Relaxed point defects in Cu3AsTe4 (I-42m)

Each is one defect in a periodic cell, named by the atoms that it adds and removes. Nearby atoms may have rearranged, and its site needn't be the most stable one. Unless it was free, the lattice is the bulk crystal's, which may come from another functional.

One Cu vacancy (As6Cu17Te24), relaxed in r2SCAN+rVV10:
47
Lattice="2.9779 -8.9337 -5.8794 2.9779 8.9337 -5.8794 11.9117 23.8233 0" pbc="T T T"
Cu 6.003 0.087 -11.683
Te 10.46 10.467 -10.248
Te 16.417 22.42 -10.198
Cu 8.928 11.912 -8.843
Cu 11.912 14.908 -8.825
Cu 14.915 17.854 -8.808
Cu 8.898 5.874 -8.747
Cu 14.908 23.873 -8.745
Te 4.577 1.6 -7.539
Te 7.293 4.355 -7.527
Te 4.425 -4.415 -7.406
Te 4.374 7.532 -7.396
Te 10.35 7.477 -7.439
Te 7.507 10.35 -7.449
Te 10.36 13.458 -7.446
Te 13.445 16.341 -7.399
Te 10.33 19.431 -7.439
Te 13.48 22.264 -7.397
Cu 3.04 2.927 -5.962
As 5.895 -0.009 -5.895
Cu 8.848 3.048 -5.945
As 5.97 5.973 -5.899
Cu 8.938 8.935 -5.877
As 5.96 11.879 -5.859
As 11.921 11.915 -5.882
Cu 8.926 14.891 -5.887
As 11.9 17.92 -5.855
As 11.914 23.821 -5.874
Cu 14.831 20.761 -5.808
Te 4.405 4.416 -4.364
Te 13.494 25.379 -4.357
Te 4.407 -1.604 -4.305
Te 7.48 7.539 -4.31
Te 10.379 10.355 -4.318
Te 7.503 13.455 -4.329
Te 10.37 16.312 -4.336
Te 10.345 22.266 -4.349
Te 4.347 10.559 -4.224
Te 13.495 19.255 -4.214
Cu 2.971 5.961 -2.952
Cu 5.883 8.987 -2.984
Cu 8.92 17.864 -2.951
Cu 11.949 20.841 -2.988
Cu 2.971 -0.026 -2.949
Cu 8.943 11.91 -2.926
Te 10.481 19.305 -1.573
Te 4.509 7.403 -1.548
